Relaxed crystal structures

CaVHO2 (P4/mmm), relaxed in r2SCAN:
{"group": "P4/mmm", "cell": {"a": 3.875, "c": 3.489}, "sites": [["Ca", "1d", 0.5, 0.5, 0.5], ["V", "1a", 0, 0, 0], ["O", "2f", 0, 0.5, 0], ["H", "1b", 0, 0, 0.5]]}

CaVHO2 (I4/mcm), relaxed in r2SCAN:
{"group": "I4/mcm", "cell": {"a": 5.455, "c": 7.085}, "sites": [["Ca", "4b", 0, 0.5, 0.25], ["V", "4c", 0, 0, 0], ["O", "8h", 0.2102, 0.7102, 0], ["H", "4a", 0, 0, 0.25]]}

BaVHO2 (P4/mmm), relaxed in r2SCAN:
{"group": "P4/mmm", "cell": {"a": 3.988, "c": 3.913}, "sites": [["Ba", "1d", 0.5, 0.5, 0.5], ["V", "1a", 0, 0, 0], ["O", "2f", 0, 0.5, 0], ["H", "1b", 0, 0, 0.5]]}

CaVHO2 (I4/mcm), relaxed in HSE06:
{"group": "I4/mcm", "cell": {"a": 5.462, "c": 7.093}, "sites": [["Ca", "4b", 0, 0.5, 0.25], ["V", "4c", 0, 0, 0], ["O", "8h", 0.21, 0.71, 0], ["H", "4a", 0, 0, 0.25]]}

LiV2HO2 (P-3m1), relaxed in r2SCAN:
{"group": "P-3m1", "cell": {"a": 2.722, "c": 7.347}, "sites": [["Li", "1a", 0, 0, 0], ["O", "2d", "1/3", "2/3", 0.1768], ["V", "2d", "1/3", "2/3", 0.6603], ["H", "1b", 0, 0, 0.5]]}

NaV2HO2 (P-3m1), relaxed in r2SCAN:
{"group": "P-3m1", "cell": {"a": 2.771, "c": 7.918}, "sites": [["Na", "1a", 0, 0, 0], ["O", "2d", "1/3", "2/3", 0.2036], ["V", "2d", "1/3", "2/3", 0.6479], ["H", "1b", 0, 0, 0.5]]}

KV2HO2 (P-3m1), relaxed in r2SCAN:
{"group": "P-3m1", "cell": {"a": 2.828, "c": 8.559}, "sites": [["K", "1a", 0, 0, 0], ["O", "2d", "1/3", "2/3", 0.23], ["V", "2d", "1/3", "2/3", 0.6359], ["H", "1b", 0, 0, 0.5]]}

CaVHO2 (C2/c), relaxed in r2SCAN:
{"group": "I2/c", "cell": {"a": 5.457, "b": 5.456, "c": 7.064, "beta": 90.85}, "sites": [["Ca", "4e", 0, 0.4974, 0.25], ["V", "4a", 0, 0, 0], ["O", "8f", 0.213, 0.7127, 0.0133], ["H", "4e", 0, 0.0394, 0.25]]}
